Relaxed structures from a DFT study of these cases:
- a 2-atom Cu cluster on bare rutile TiO2(110)
- a single Cu adatom on bare rutile TiO2(110)
- a 3-atom Cu cluster on bare rutile TiO2(110)
- a 4-atom Cu cluster on bare rutile TiO2(110)
- a 5-atom Cu cluster on bare rutile TiO2(110)
- a 6-atom Cu cluster on bare rutile TiO2(110)

They can include metastable forms and reference structures, such as a clean host or a free molecule. Learned potentials proposed many of the starting structures, and made any amorphous part.

A slab (Cu3H12O78Ti36, net moment 1 μB), relaxed in r2SCAN+rVV10 with the first 54 atoms held:
129
Lattice="10.9719 0 0 3.3121 10.4601 0 0 0 28.6" pbc="T T F"
H 0.693 0.504 2
H 3.074 2.247 2
H 5.455 3.991 2
H 7.836 5.734 2
H 10.216 7.477 2
H 12.597 9.221 2
H 6.2 1.511 2.433
O 2.484 1.582 2.391
O 4.865 3.325 2.391
H 8.581 3.255 2.433
H 10.962 4.998 2.433
O 7.245 5.068 2.391
H 2.371 6.741 2.433
O 9.626 6.812 2.391
H 4.751 8.485 2.433
O 12.007 8.555 2.391
H 7.132 10.228 2.433
O 3.415 10.298 2.391
O 6.676 0.872 3.001
O 9.057 2.615 3.001
O 11.438 4.358 3.001
O 2.846 6.102 3.001
O 5.227 7.845 3.001
O 7.608 9.588 3.001
Ti 0 0 4.27
Ti 5.486 0 4.27
O 9.032 0.152 4.27
O 4.321 1.591 4.27
Ti 2.381 1.743 4.27
Ti 7.867 1.743 4.27
O 11.413 1.895 4.27
O 6.701 3.335 4.27
Ti 4.761 3.487 4.27
Ti 10.247 3.487 4.27
O 2.821 3.639 4.27
O 9.082 5.078 4.27
Ti 1.656 5.23 4.27
Ti 7.142 5.23 4.27
O 5.202 5.382 4.27
O 11.463 6.822 4.27
Ti 4.037 6.973 4.27
Ti 9.523 6.973 4.27
O 7.583 7.125 4.27
O 2.871 8.565 4.27
Ti 6.417 8.717 4.27
Ti 11.903 8.717 4.27
O 9.964 8.869 4.27
O 5.252 10.308 4.27
O 6.676 0.872 5.538
O 9.057 2.615 5.538
O 11.438 4.358 5.538
O 2.846 6.102 5.538
O 5.227 7.845 5.538
O 7.608 9.588 5.538
O 2.411 1.715 6.308
O 4.795 3.462 6.307
O 7.168 5.202 6.297
O 9.551 6.951 6.27
O 11.937 8.698 6.271
O 3.349 10.439 6.297
O 8.646 0.703 7.537
Ti 1.214 0.808 7.455
O 11.026 2.429 7.531
Ti 3.601 2.593 7.454
O 2.444 4.166 7.519
Ti 6.026 4.326 7.455
O 4.822 5.921 7.531
Ti 8.413 6.102 7.452
O 7.187 7.668 7.536
Ti 10.748 7.816 7.526
O 9.569 9.42 7.547
Ti 13.089 9.523 7.455
O 4.746 1.023 7.58
Ti 9.105 2.572 7.648
O 7.128 2.766 7.583
Ti 11.467 4.328 7.644
O 9.518 4.508 7.58
Ti 2.881 6.07 7.645
O 11.897 6.241 7.596
Ti 5.265 7.795 7.648
O 3.296 7.985 7.581
O 5.678 9.738 7.584
Ti 6.704 0.838 7.667
Ti 7.639 9.563 7.667
O 7.141 5.22 8.85
O 9.478 6.982 8.845
O 11.925 8.773 8.846
O 0.025 0.009 8.851
O 2.402 1.741 8.856
O 4.772 3.476 8.855
O 9.115 2.579 9.545
O 11.518 4.266 9.525
O 2.924 6.007 9.525
O 5.258 7.788 9.546
O 6.717 0.822 9.552
O 7.656 9.544 9.552
Ti 2.413 1.702 10.633
Ti 4.804 3.45 10.633
Ti 7.156 5.205 10.627
O 11.496 6.788 10.63
Ti 3.344 10.448 10.627
Ti 9.564 6.896 10.651
Ti 11.978 8.662 10.652
Ti 1.718 5.149 10.869
O 9.074 5.066 10.935
O 2.898 8.578 10.935
O 9.105 0.082 10.987
O 4.323 1.599 10.979
Ti 7.88 1.681 11.007
O 11.487 1.837 11.014
O 6.701 3.333 10.95
Ti 10.238 3.393 10.968
O 2.879 3.573 11.01
O 5.247 5.301 11.014
Ti 4.132 6.954 10.968
O 7.638 7.043 10.986
Ti 6.473 8.687 11.006
O 5.265 10.317 10.95
Ti 8.808 10.447 10.998
O 10.039 8.777 11.102
O 6.711 0.821 12.096
O 9.081 2.587 12.081
O 11.408 4.421 12.082
O 2.805 6.157 12.082
O 5.255 7.82 12.08
O 7.653 9.546 12.095
Cu 10.46 8.203 13.01
Cu 10.745 5.869 13.137
Cu 12.598 7.224 13.137

A slab (Cu3H12O78Ti36, net moment 1 μB), relaxed in r2SCAN+rVV10 with the first 54 atoms held:
129
Lattice="10.9719 0 0 3.3121 10.4601 0 0 0 28.6" pbc="T T F"
H 0.693 0.504 2
H 3.074 2.247 2
H 5.455 3.991 2
H 7.836 5.734 2
H 10.216 7.477 2
H 12.597 9.221 2
H 6.2 1.511 2.433
O 2.484 1.582 2.391
O 4.865 3.325 2.391
H 8.581 3.255 2.433
H 10.962 4.998 2.433
O 7.245 5.068 2.391
H 2.371 6.741 2.433
O 9.626 6.812 2.391
H 4.751 8.485 2.433
O 12.007 8.555 2.391
H 7.132 10.228 2.433
O 3.415 10.298 2.391
O 6.676 0.872 3.001
O 9.057 2.615 3.001
O 11.438 4.358 3.001
O 2.846 6.102 3.001
O 5.227 7.845 3.001
O 7.608 9.588 3.001
Ti 0 0 4.27
Ti 5.486 0 4.27
O 9.032 0.152 4.27
O 4.321 1.591 4.27
Ti 2.381 1.743 4.27
Ti 7.867 1.743 4.27
O 11.413 1.895 4.27
O 6.701 3.335 4.27
Ti 4.761 3.487 4.27
Ti 10.247 3.487 4.27
O 2.821 3.639 4.27
O 9.082 5.078 4.27
Ti 1.656 5.23 4.27
Ti 7.142 5.23 4.27
O 5.202 5.382 4.27
O 11.463 6.822 4.27
Ti 4.037 6.973 4.27
Ti 9.523 6.973 4.27
O 7.583 7.125 4.27
O 2.871 8.565 4.27
Ti 6.417 8.717 4.27
Ti 11.903 8.717 4.27
O 9.964 8.869 4.27
O 5.252 10.308 4.27
O 6.676 0.872 5.538
O 9.057 2.615 5.538
O 11.438 4.358 5.538
O 2.846 6.102 5.538
O 5.227 7.845 5.538
O 7.608 9.588 5.538
O 2.403 1.732 6.309
O 4.779 3.474 6.309
O 7.156 5.214 6.303
O 9.541 6.961 6.298
O 11.925 8.706 6.295
O 3.34 10.454 6.302
Ti 1.216 0.843 7.463
Ti 3.589 2.602 7.469
Ti 5.982 4.333 7.468
Ti 8.362 6.085 7.452
Ti 10.742 7.839 7.461
Ti 13.116 9.565 7.467
O 8.64 0.701 7.56
O 4.74 1.025 7.569
O 11.02 2.443 7.561
Ti 9.089 2.591 7.643
O 7.124 2.772 7.57
O 2.428 4.183 7.564
O 9.504 4.508 7.571
O 4.812 5.929 7.551
O 11.884 6.256 7.583
O 7.188 7.671 7.565
Ti 5.251 7.818 7.644
O 3.297 7.997 7.567
O 9.57 9.416 7.563
O 5.674 9.743 7.578
Ti 6.69 0.859 7.678
Ti 11.455 4.346 7.683
Ti 2.867 6.085 7.679
Ti 7.627 9.576 7.683
O 9.524 6.959 8.833
O 11.931 8.72 8.824
O 2.402 1.743 8.869
O 4.775 3.481 8.865
O 7.149 5.221 8.861
O 3.326 10.457 8.851
O 9.069 2.595 9.549
O 5.242 7.821 9.55
O 6.678 0.885 9.552
O 11.469 4.339 9.561
O 2.886 6.063 9.552
O 7.625 9.587 9.561
Ti 4.776 3.474 10.649
Ti 7.167 5.226 10.643
Ti 9.518 6.948 10.612
Ti 11.867 8.665 10.632
Ti 3.337 10.456 10.634
Ti 2.399 1.734 10.652
Ti 7.912 1.817 10.947
O 11.434 6.829 10.892
Ti 4.145 6.962 10.949
O 9.987 8.807 10.899
Ti 5.51 0.016 11.011
O 9.095 0.122 10.984
O 4.331 1.626 11.011
O 11.474 1.856 10.987
O 6.685 3.358 11.006
Ti 10.299 3.49 11.019
O 2.881 3.605 11.019
O 9.062 5.095 10.965
Ti 1.701 5.215 11.01
O 5.242 5.327 11.013
O 7.617 7.069 10.974
O 2.886 8.602 10.977
Ti 6.46 8.735 11.018
O 5.256 10.347 10.979
O 6.813 0.753 12.121
O 9.085 2.604 12.084
O 11.463 4.378 12.096
O 2.797 6.237 12.121
O 5.246 7.848 12.084
O 7.655 9.579 12.096
Cu 13.105 7.997 12.858
Cu 11.604 10.047 12.859
Cu 11.63 8.491 14.516

A slab (Cu3H12O78Ti36, net moment 0.9 μB), relaxed in r2SCAN+rVV10 with the first 54 atoms held:
129
Lattice="10.9719 0 0 3.3121 10.4601 0 0 0 28.6" pbc="T T F"
H 0.693 0.504 2
H 3.074 2.247 2
H 5.455 3.991 2
H 7.836 5.734 2
H 10.216 7.477 2
H 12.597 9.221 2
H 6.2 1.511 2.433
O 2.484 1.582 2.391
O 4.865 3.325 2.391
H 8.581 3.255 2.433
H 10.962 4.998 2.433
O 7.245 5.068 2.391
H 2.371 6.741 2.433
O 9.626 6.812 2.391
H 4.751 8.485 2.433
O 12.007 8.555 2.391
H 7.132 10.228 2.433
O 3.415 10.298 2.391
O 6.676 0.872 3.001
O 9.057 2.615 3.001
O 11.438 4.358 3.001
O 2.846 6.102 3.001
O 5.227 7.845 3.001
O 7.608 9.588 3.001
Ti 0 0 4.27
Ti 5.486 0 4.27
O 9.032 0.152 4.27
O 4.321 1.591 4.27
Ti 2.381 1.743 4.27
Ti 7.867 1.743 4.27
O 11.413 1.895 4.27
O 6.701 3.335 4.27
Ti 4.761 3.487 4.27
Ti 10.247 3.487 4.27
O 2.821 3.639 4.27
O 9.082 5.078 4.27
Ti 1.656 5.23 4.27
Ti 7.142 5.23 4.27
O 5.202 5.382 4.27
O 11.463 6.822 4.27
Ti 4.037 6.973 4.27
Ti 9.523 6.973 4.27
O 7.583 7.125 4.27
O 2.871 8.565 4.27
Ti 6.417 8.717 4.27
Ti 11.903 8.717 4.27
O 9.964 8.869 4.27
O 5.252 10.308 4.27
O 6.676 0.872 5.538
O 9.057 2.615 5.538
O 11.438 4.358 5.538
O 2.846 6.102 5.538
O 5.227 7.845 5.538
O 7.608 9.588 5.538
O 2.408 1.737 6.304
O 4.782 3.475 6.31
O 7.16 5.218 6.309
O 9.537 6.958 6.304
O 11.924 8.705 6.3
O 3.332 10.447 6.296
Ti 10.748 7.825 7.449
Ti 1.209 0.857 7.459
Ti 3.592 2.596 7.472
Ti 5.978 4.333 7.465
Ti 8.352 6.091 7.468
Ti 13.127 9.58 7.468
O 8.638 0.7 7.567
O 4.744 1.026 7.579
O 11.021 2.444 7.556
O 7.119 2.77 7.571
O 2.428 4.186 7.567
Ti 11.456 4.344 7.647
O 9.505 4.516 7.568
O 4.807 5.927 7.558
O 11.882 6.255 7.574
O 7.193 7.674 7.555
O 3.293 7.997 7.58
O 9.568 9.416 7.561
Ti 7.626 9.577 7.645
O 5.675 9.744 7.567
Ti 6.699 0.847 7.676
Ti 9.073 2.606 7.678
Ti 2.876 6.083 7.677
Ti 5.245 7.829 7.678
O 0.023 0.002 8.823
O 11.902 8.702 8.834
O 2.397 1.74 8.851
O 4.782 3.485 8.87
O 7.156 5.224 8.867
O 9.531 6.963 8.862
O 6.699 0.869 9.565
O 9.061 2.627 9.552
O 11.45 4.338 9.552
O 2.88 6.081 9.564
O 5.269 7.806 9.553
O 7.621 9.566 9.552
Ti 2.404 1.738 10.634
Ti 7.153 5.216 10.649
Ti 9.547 6.968 10.643
Ti 11.901 8.693 10.614
Ti 14.253 10.411 10.631
Ti 4.777 3.474 10.654
O 9.052 0.086 10.901
O 2.839 8.569 10.89
Ti 5.519 0.007 11.02
O 4.323 1.628 10.981
Ti 7.874 1.747 11.005
O 11.473 1.862 10.981
O 6.707 3.368 11.014
O 2.881 3.596 10.99
Ti 10.278 3.554 10.954
O 9.062 5.098 11.008
Ti 1.695 5.227 11.02
O 5.259 5.345 11.022
O 11.44 6.837 10.967
Ti 4.067 6.947 11.006
O 7.62 7.068 11.016
Ti 6.515 8.695 10.953
O 9.995 8.81 10.976
O 5.263 10.342 10.974
O 6.718 0.858 12.097
O 9.189 2.492 12.121
O 11.461 4.343 12.086
O 2.867 6.117 12.097
O 5.172 7.977 12.121
O 7.622 9.586 12.086
Cu 10.636 1.31 12.861
Cu 4.48 9.704 12.865
Cu 13.955 10.199 14.498

A slab (Cu3H12O78Ti36, net moment 0.5 μB), relaxed in r2SCAN+rVV10 with the first 54 atoms held:
129
Lattice="10.9719 0 0 3.3121 10.4601 0 0 0 28.6" pbc="T T F"
H 0.693 0.504 2
H 3.074 2.247 2
H 5.455 3.991 2
H 7.836 5.734 2
H 10.216 7.477 2
H 12.597 9.221 2
H 6.2 1.511 2.433
O 2.484 1.582 2.391
O 4.865 3.325 2.391
H 8.581 3.255 2.433
H 10.962 4.998 2.433
O 7.245 5.068 2.391
H 2.371 6.741 2.433
O 9.626 6.812 2.391
H 4.751 8.485 2.433
O 12.007 8.555 2.391
H 7.132 10.228 2.433
O 3.415 10.298 2.391
O 6.676 0.872 3.001
O 9.057 2.615 3.001
O 11.438 4.358 3.001
O 2.846 6.102 3.001
O 5.227 7.845 3.001
O 7.608 9.588 3.001
Ti 0 0 4.27
Ti 5.486 0 4.27
O 9.032 0.152 4.27
O 4.321 1.591 4.27
Ti 2.381 1.743 4.27
Ti 7.867 1.743 4.27
O 11.413 1.895 4.27
O 6.701 3.335 4.27
Ti 4.761 3.487 4.27
Ti 10.247 3.487 4.27
O 2.821 3.639 4.27
O 9.082 5.078 4.27
Ti 1.656 5.23 4.27
Ti 7.142 5.23 4.27
O 5.202 5.382 4.27
O 11.463 6.822 4.27
Ti 4.037 6.973 4.27
Ti 9.523 6.973 4.27
O 7.583 7.125 4.27
O 2.871 8.565 4.27
Ti 6.417 8.717 4.27
Ti 11.903 8.717 4.27
O 9.964 8.869 4.27
O 5.252 10.308 4.27
O 6.676 0.872 5.538
O 9.057 2.615 5.538
O 11.438 4.358 5.538
O 2.846 6.102 5.538
O 5.227 7.845 5.538
O 7.608 9.588 5.538
O 2.405 1.721 6.302
O 4.792 3.465 6.304
O 7.172 5.205 6.308
O 9.552 6.948 6.308
O 11.93 8.691 6.305
O 3.34 10.441 6.302
O 8.637 0.687 7.541
Ti 1.216 0.852 7.478
O 11.025 2.434 7.54
Ti 3.582 2.601 7.46
O 2.44 4.184 7.541
Ti 5.972 4.341 7.462
O 4.817 5.915 7.534
Ti 8.358 6.083 7.466
O 7.202 7.655 7.522
Ti 10.739 7.832 7.462
O 9.582 9.403 7.534
Ti 13.119 9.585 7.461
O 4.736 1.02 7.581
O 7.124 2.767 7.583
O 9.506 4.509 7.581
O 11.886 6.254 7.583
Ti 5.249 7.818 7.629
O 3.301 8.004 7.58
Ti 7.636 9.565 7.629
O 5.675 9.742 7.586
Ti 6.693 0.86 7.655
Ti 9.081 2.595 7.663
Ti 11.459 4.336 7.662
Ti 2.862 6.089 7.654
O 10.948 0.02 8.834
O 2.381 1.783 8.834
O 4.778 3.49 8.85
O 7.16 5.223 8.859
O 9.537 6.963 8.859
O 11.909 8.711 8.851
O 6.702 0.821 9.546
O 2.896 6.07 9.545
O 5.306 7.757 9.527
O 7.679 9.493 9.527
O 9.101 2.575 9.551
O 11.473 4.311 9.551
Ti 2.448 1.689 10.633
Ti 4.787 3.475 10.632
Ti 7.174 5.186 10.643
Ti 9.567 6.938 10.643
Ti 11.917 8.698 10.633
O 5.285 10.277 10.641
Ti 3.355 10.387 10.635
Ti 6.485 8.636 10.847
O 4.342 1.606 10.928
O 2.862 8.557 10.934
O 9.086 0.073 10.978
Ti 7.924 1.717 11.007
O 6.711 3.345 10.961
Ti 10.264 3.476 10.998
O 2.893 3.572 10.979
O 9.085 5.086 10.984
Ti 1.675 5.175 11.006
O 5.273 5.324 11.011
O 11.461 6.824 10.96
Ti 4.037 6.893 10.978
O 7.64 7.058 11.014
O 10.008 8.792 11.013
Ti 8.885 10.444 10.98
O 11.488 1.806 11.092
O 6.704 0.847 12.083
O 9.106 2.57 12.096
O 11.476 4.308 12.095
O 2.873 6.076 12.083
O 5.196 7.912 12.085
O 7.561 9.648 12.086
Cu 0.917 1.222 13.013
Cu 3.059 0.24 13.142
Cu 4.516 9.348 13.143

A slab (Cu3H12O78Ti36, net moment 0.5 μB), relaxed in r2SCAN+rVV10 with the first 54 atoms held:
129
Lattice="10.9719 0 0 3.3121 10.4601 0 0 0 28.6" pbc="T T F"
H 0.693 0.504 2
H 3.074 2.247 2
H 5.455 3.991 2
H 7.836 5.734 2
H 10.216 7.477 2
H 12.597 9.221 2
H 6.2 1.511 2.433
O 2.484 1.582 2.391
O 4.865 3.325 2.391
H 8.581 3.255 2.433
H 10.962 4.998 2.433
O 7.245 5.068 2.391
H 2.371 6.741 2.433
O 9.626 6.812 2.391
H 4.751 8.485 2.433
O 12.007 8.555 2.391
H 7.132 10.228 2.433
O 3.415 10.298 2.391
O 6.676 0.872 3.001
O 9.057 2.615 3.001
O 11.438 4.358 3.001
O 2.846 6.102 3.001
O 5.227 7.845 3.001
O 7.608 9.588 3.001
Ti 0 0 4.27
Ti 5.486 0 4.27
O 9.032 0.152 4.27
O 4.321 1.591 4.27
Ti 2.381 1.743 4.27
Ti 7.867 1.743 4.27
O 11.413 1.895 4.27
O 6.701 3.335 4.27
Ti 4.761 3.487 4.27
Ti 10.247 3.487 4.27
O 2.821 3.639 4.27
O 9.082 5.078 4.27
Ti 1.656 5.23 4.27
Ti 7.142 5.23 4.27
O 5.202 5.382 4.27
O 11.463 6.822 4.27
Ti 4.037 6.973 4.27
Ti 9.523 6.973 4.27
O 7.583 7.125 4.27
O 2.871 8.565 4.27
Ti 6.417 8.717 4.27
Ti 11.903 8.717 4.27
O 9.964 8.869 4.27
O 5.252 10.308 4.27
O 6.676 0.872 5.538
O 9.057 2.615 5.538
O 11.438 4.358 5.538
O 2.846 6.102 5.538
O 5.227 7.845 5.538
O 7.608 9.588 5.538
O 2.4 1.731 6.295
O 4.789 3.48 6.303
O 7.162 5.218 6.31
O 9.542 6.961 6.31
O 11.918 8.701 6.305
O 3.332 10.448 6.3
Ti 1.214 0.868 7.462
Ti 3.585 2.605 7.461
Ti 5.968 4.35 7.467
Ti 8.349 6.093 7.468
Ti 10.729 7.837 7.469
Ti 13.112 9.581 7.454
O 8.641 0.693 7.555
Ti 6.691 0.865 7.633
O 4.742 1.031 7.563
O 11.024 2.437 7.562
O 7.119 2.774 7.573
O 2.434 4.183 7.55
O 9.497 4.517 7.567
O 4.813 5.923 7.56
Ti 2.862 6.093 7.633
O 11.882 6.265 7.564
O 7.193 7.664 7.555
O 3.288 8.002 7.568
O 9.579 9.41 7.551
O 5.67 9.748 7.575
Ti 9.073 2.607 7.672
Ti 11.45 4.352 7.671
Ti 5.243 7.837 7.672
Ti 7.624 9.576 7.671
O 2.407 1.747 8.821
O 4.776 3.482 8.847
O 3.312 10.444 8.83
O 7.162 5.229 8.865
O 9.536 6.967 8.862
O 11.913 8.708 8.857
O 6.689 0.851 9.54
O 11.441 4.372 9.542
O 2.857 6.085 9.54
O 7.648 9.551 9.542
O 9.075 2.613 9.552
O 5.257 7.827 9.552
Ti 2.345 1.694 10.627
Ti 4.786 3.482 10.63
Ti 9.535 6.96 10.648
Ti 11.927 8.711 10.642
Ti 3.308 10.434 10.611
Ti 7.16 5.221 10.65
O 11.432 1.833 10.896
Ti 1.696 5.298 10.94
O 5.221 10.314 10.889
Ti 8.898 10.447 10.94
O 9.064 0.096 10.972
O 4.332 1.627 10.969
Ti 7.902 1.755 11.009
O 6.704 3.373 10.977
Ti 10.263 3.495 11.003
O 2.883 3.608 10.974
O 9.091 5.112 11.009
O 5.263 5.342 10.984
O 11.445 6.845 11.004
Ti 4.082 6.972 11.009
O 7.641 7.092 11.015
O 2.851 8.581 10.965
Ti 6.453 8.698 11.002
O 10.004 8.814 11.01
O 6.691 0.873 12.075
O 9.101 2.603 12.087
O 11.571 4.239 12.114
O 2.873 6.086 12.075
O 5.25 7.862 12.087
O 7.556 9.722 12.113
Cu 3.564 1.005 12.852
Cu 2.057 3.064 12.853
Cu 2.1 1.514 14.509

A slab (Cu3H12O78Ti36), relaxed in PBEsol with the first 54 atoms held:
129
Lattice="10.9719 0 0 3.3121 10.4601 0 0 0 28.6" pbc="T T F"
H 0.693 0.504 2
H 3.074 2.247 2
H 5.455 3.991 2
H 7.836 5.734 2
H 10.216 7.477 2
H 12.597 9.221 2
H 6.2 1.511 2.433
O 2.484 1.582 2.391
O 4.865 3.325 2.391
H 8.581 3.255 2.433
H 10.962 4.998 2.433
O 7.245 5.068 2.391
H 2.371 6.741 2.433
O 9.626 6.812 2.391
H 4.751 8.485 2.433
O 12.007 8.555 2.391
H 7.132 10.228 2.433
O 3.415 10.298 2.391
O 6.676 0.872 3.001
O 9.057 2.615 3.001
O 11.438 4.358 3.001
O 2.846 6.102 3.001
O 5.227 7.845 3.001
O 7.608 9.588 3.001
Ti 0 0 4.27
Ti 5.486 0 4.27
O 9.032 0.152 4.27
O 4.321 1.591 4.27
Ti 2.381 1.743 4.27
Ti 7.867 1.743 4.27
O 11.413 1.895 4.27
O 6.701 3.335 4.27
Ti 4.761 3.487 4.27
Ti 10.247 3.487 4.27
O 2.821 3.639 4.27
O 9.082 5.078 4.27
Ti 1.656 5.23 4.27
Ti 7.142 5.23 4.27
O 5.202 5.382 4.27
O 11.463 6.822 4.27
Ti 4.037 6.973 4.27
Ti 9.523 6.973 4.27
O 7.583 7.125 4.27
O 2.871 8.565 4.27
Ti 6.417 8.717 4.27
Ti 11.903 8.717 4.27
O 9.964 8.869 4.27
O 5.252 10.308 4.27
O 6.676 0.872 5.538
O 9.057 2.615 5.538
O 11.438 4.358 5.538
O 2.846 6.102 5.538
O 5.227 7.845 5.538
O 7.608 9.588 5.538
O 2.404 1.721 6.308
O 4.793 3.463 6.309
O 7.173 5.203 6.313
O 9.555 6.947 6.313
O 11.932 8.691 6.31
O 3.342 10.443 6.308
O 8.638 0.687 7.541
Ti 1.231 0.834 7.485
O 11.026 2.434 7.54
Ti 3.594 2.583 7.463
O 2.441 4.183 7.541
Ti 5.985 4.324 7.464
O 4.818 5.915 7.534
Ti 8.371 6.067 7.467
O 7.203 7.655 7.519
Ti 10.754 7.816 7.464
O 9.582 9.403 7.534
Ti 13.135 9.569 7.464
O 4.737 1.017 7.579
O 7.127 2.765 7.583
O 9.508 4.507 7.58
O 11.888 6.252 7.583
Ti 5.26 7.805 7.632
O 3.304 8.002 7.58
Ti 7.646 9.552 7.631
O 5.677 9.74 7.586
Ti 6.702 0.848 7.652
Ti 9.092 2.582 7.663
Ti 11.469 4.322 7.663
Ti 2.871 6.077 7.652
O 10.949 0.018 8.84
O 2.384 1.781 8.84
O 4.78 3.485 8.851
O 7.163 5.221 8.86
O 9.539 6.96 8.86
O 11.912 8.708 8.852
O 6.699 0.821 9.542
O 9.106 2.573 9.55
O 11.473 4.307 9.55
O 2.897 6.074 9.542
O 5.309 7.759 9.527
O 7.676 9.491 9.527
Ti 2.455 1.685 10.642
Ti 4.786 3.476 10.633
Ti 7.175 5.184 10.643
Ti 9.57 6.937 10.643
Ti 11.918 8.7 10.634
O 5.286 10.276 10.642
Ti 3.358 10.38 10.644
Ti 6.491 8.631 10.85
O 4.344 1.607 10.943
O 2.862 8.556 10.944
O 9.088 0.073 10.982
Ti 7.929 1.72 11.001
O 6.712 3.345 10.964
Ti 10.265 3.479 11.001
O 2.893 3.571 10.982
O 9.085 5.087 10.99
Ti 1.675 5.174 11.001
O 5.275 5.322 11.016
O 11.463 6.824 10.963
Ti 4.037 6.887 10.975
O 7.643 7.057 11.018
O 10.011 8.791 11.016
Ti 8.895 10.446 10.975
O 11.491 1.804 11.124
O 6.712 0.846 12.077
O 9.099 2.578 12.09
O 11.474 4.318 12.091
O 2.873 6.069 12.077
O 5.201 7.894 12.083
O 7.579 9.639 12.084
Cu 0.955 1.188 12.992
Cu 3.088 0.21 13.13
Cu 4.549 9.321 13.13

A slab (Cu3H12O78Ti36, net moment 0.1 μB), relaxed in rev-vdW-DF2 with the first 54 atoms held:
129
Lattice="10.9719 0 0 3.3121 10.4601 0 0 0 28.6" pbc="T T F"
H 0.693 0.504 2
H 3.074 2.247 2
H 5.455 3.991 2
H 7.836 5.734 2
H 10.216 7.477 2
H 12.597 9.221 2
H 6.2 1.511 2.433
O 2.484 1.582 2.391
O 4.865 3.325 2.391
H 8.581 3.255 2.433
H 10.962 4.998 2.433
O 7.245 5.068 2.391
H 2.371 6.741 2.433
O 9.626 6.812 2.391
H 4.751 8.485 2.433
O 12.007 8.555 2.391
H 7.132 10.228 2.433
O 3.415 10.298 2.391
O 6.676 0.872 3.001
O 9.057 2.615 3.001
O 11.438 4.358 3.001
O 2.846 6.102 3.001
O 5.227 7.845 3.001
O 7.608 9.588 3.001
Ti 0 0 4.27
Ti 5.486 0 4.27
O 9.032 0.152 4.27
O 4.321 1.591 4.27
Ti 2.381 1.743 4.27
Ti 7.867 1.743 4.27
O 11.413 1.895 4.27
O 6.701 3.335 4.27
Ti 4.761 3.487 4.27
Ti 10.247 3.487 4.27
O 2.821 3.639 4.27
O 9.082 5.078 4.27
Ti 1.656 5.23 4.27
Ti 7.142 5.23 4.27
O 5.202 5.382 4.27
O 11.463 6.822 4.27
Ti 4.037 6.973 4.27
Ti 9.523 6.973 4.27
O 7.583 7.125 4.27
O 2.871 8.565 4.27
Ti 6.417 8.717 4.27
Ti 11.903 8.717 4.27
O 9.964 8.869 4.27
O 5.252 10.308 4.27
O 6.676 0.872 5.538
O 9.057 2.615 5.538
O 11.438 4.358 5.538
O 2.846 6.102 5.538
O 5.227 7.845 5.538
O 7.608 9.588 5.538
O 2.41 1.717 6.319
O 4.797 3.459 6.321
O 7.177 5.199 6.324
O 9.557 6.942 6.324
O 11.934 8.686 6.321
O 3.344 10.436 6.319
Ti 1.218 0.853 7.5
Ti 3.584 2.601 7.484
Ti 5.974 4.34 7.485
Ti 8.36 6.081 7.49
O 7.203 7.654 7.539
Ti 10.741 7.831 7.485
Ti 13.121 9.584 7.483
O 8.64 0.685 7.56
O 4.738 1.019 7.612
O 11.028 2.432 7.558
O 7.127 2.765 7.616
O 2.442 4.181 7.56
O 9.508 4.507 7.614
O 4.819 5.914 7.552
O 11.887 6.252 7.616
O 3.302 8.002 7.612
O 9.582 9.402 7.552
O 5.676 9.741 7.614
Ti 6.694 0.857 7.694
Ti 9.084 2.591 7.702
Ti 11.462 4.333 7.701
Ti 2.864 6.088 7.695
Ti 5.252 7.816 7.663
Ti 7.638 9.563 7.66
O 10.949 0.024 8.873
O 2.379 1.781 8.873
O 4.776 3.493 8.885
O 7.159 5.226 8.895
O 9.535 6.966 8.895
O 11.906 8.715 8.885
O 6.712 0.808 9.587
O 9.116 2.558 9.595
O 11.484 4.293 9.595
O 2.906 6.056 9.587
O 5.315 7.75 9.567
O 7.683 9.484 9.567
Ti 2.451 1.683 10.679
Ti 4.791 3.469 10.676
Ti 7.18 5.18 10.687
Ti 9.572 6.931 10.687
Ti 11.923 8.691 10.675
O 5.291 10.268 10.712
Ti 3.358 10.384 10.678
Ti 6.493 8.631 10.902
O 9.092 0.066 11.046
O 4.349 1.594 10.969
O 6.719 3.332 11.004
O 2.897 3.565 11.044
O 9.095 5.074 11.029
O 11.472 6.813 11.003
Ti 4.046 6.889 11.038
O 2.873 8.547 10.967
Ti 8.891 10.436 11.036
Ti 7.929 1.711 11.067
Ti 10.274 3.465 11.06
Ti 1.683 5.17 11.067
O 5.28 5.318 11.074
O 7.647 7.051 11.078
O 10.014 8.784 11.074
O 11.497 1.793 11.179
O 6.706 0.843 12.151
O 9.104 2.571 12.165
O 11.478 4.31 12.165
O 2.877 6.074 12.151
O 5.203 7.905 12.151
O 7.571 9.638 12.151
Cu 0.955 1.207 13.142
Cu 3.117 0.227 13.282
Cu 4.549 9.314 13.279
